Relaxed crystal structures

Mn2VO4 (Imma), relaxed in r2SCAN+U:
{"group": "Imma", "cell": {"a": 6.044, "b": 6.091, "c": 8.653}, "sites": [["Mn", "4e", 0, 0.25, 0.118], ["Mn", "4b", 0, 0, 0.5], ["V", "4d", 0.25, 0.25, 0.75], ["O", "8h", 0, 0.0324, 0.7523], ["O", "8i", 0.2634, 0.25, 0.9673]]}

Mn3VO4 (Pm-3m), relaxed in r2SCAN+U:
{"group": "Pm-3m", "cell": {"a": 4.413}, "sites": [["V", "1a", 0, 0, 0], ["Mn", "3c", 0, 0.5, 0.5], ["O", "3d", 0.5, 0, 0], ["O", "1b", 0.5, 0.5, 0.5]]}

Mn3VO4 (Pm-3m), relaxed in PBE+U:
{"group": "Pm-3m", "cell": {"a": 4.48}, "sites": [["V", "1a", 0, 0, 0], ["Mn", "3c", 0, 0.5, 0.5], ["O", "3d", 0.5, 0, 0], ["O", "1b", 0.5, 0.5, 0.5]]}

Mn4VO5 (Immm), relaxed in r2SCAN+U:
{"group": "Immm", "cell": {"a": 3.161, "b": 15.51, "c": 4.405}, "sites": [["V", "2a", 0, 0, 0], ["Mn", "4g", 0, 0.2, 0], ["Mn", "4g", 0, 0.4018, 0], ["O", "2c", 0, 0, 0.5], ["O", "4h", 0, 0.1998, 0.5], ["O", "4h", 0, 0.4031, 0.5]]}

Mn4VO5 (C2/m), relaxed in r2SCAN+U:
{"group": "C2/m", "cell": {"a": 10.38, "b": 3.11, "c": 7.664, "beta": 119.53}, "sites": [["V", "2a", 0, 0, 0], ["Mn", "4i", 0.8008, 0, 0.1987], ["Mn", "4i", 0.6002, 0, 0.398], ["O", "2c", 0, 0, 0.5], ["O", "4i", 0.1983, 0, 0.2965], ["O", "4i", 0.4016, 0, 0.0974]]}

Mn4VO5 (C2/m), relaxed in r2SCAN+U:
{"group": "C2/m", "cell": {"a": 22.343, "b": 3.152, "c": 3.082, "beta": 97.44}, "sites": [["Mn", "4i", 0.1994, 0, 0.2098], ["Mn", "4i", 0.4013, 0, 0.3591], ["V", "2a", 0, 0, 0], ["O", "2d", 0, 0.5, 0.5], ["O", "4i", 0.0983, 0, 0.1314], ["O", "4i", 0.3003, 0, 0.291]]}

Mn4VO5 (P21/m), relaxed in r2SCAN+U:
{"group": "P2_1/m", "cell": {"a": 3.082, "b": 3.15, "c": 22.186, "beta": 90.34}, "sites": [["Mn", "2e", 0.1752, 0.25, 0.1468], ["Mn", "2e", 0.2225, 0.25, 0.3486], ["Mn", "2e", 0.2591, 0.25, 0.5505], ["Mn", "2e", 0.296, 0.25, 0.7524], ["V", "2e", 0.2793, 0.25, 0.9513], ["O", "2e", 0.2051, 0.25, 0.2477], ["O", "2e", 0.2224, 0.25, 0.0476], ["O", "2e", 0.2409, 0.25, 0.4495], ["O", "2e", 0.2774, 0.25, 0.6514], ["O", "2e", 0.3162, 0.25, 0.8532]]}

MnV2O6 (C2/m), relaxed in r2SCAN+U:
{"group": "C2/m", "cell": {"a": 9.324, "b": 3.505, "c": 6.741, "beta": 112.88}, "sites": [["Mn", "2a", 0, 0, 0], ["V", "4i", 0.1891, 0, 0.6483], ["O", "4i", 0.0329, 0, 0.7125], ["O", "4i", 0.344, 0, 0.8838], ["O", "4i", 0.3062, 0, 0.4349]]}
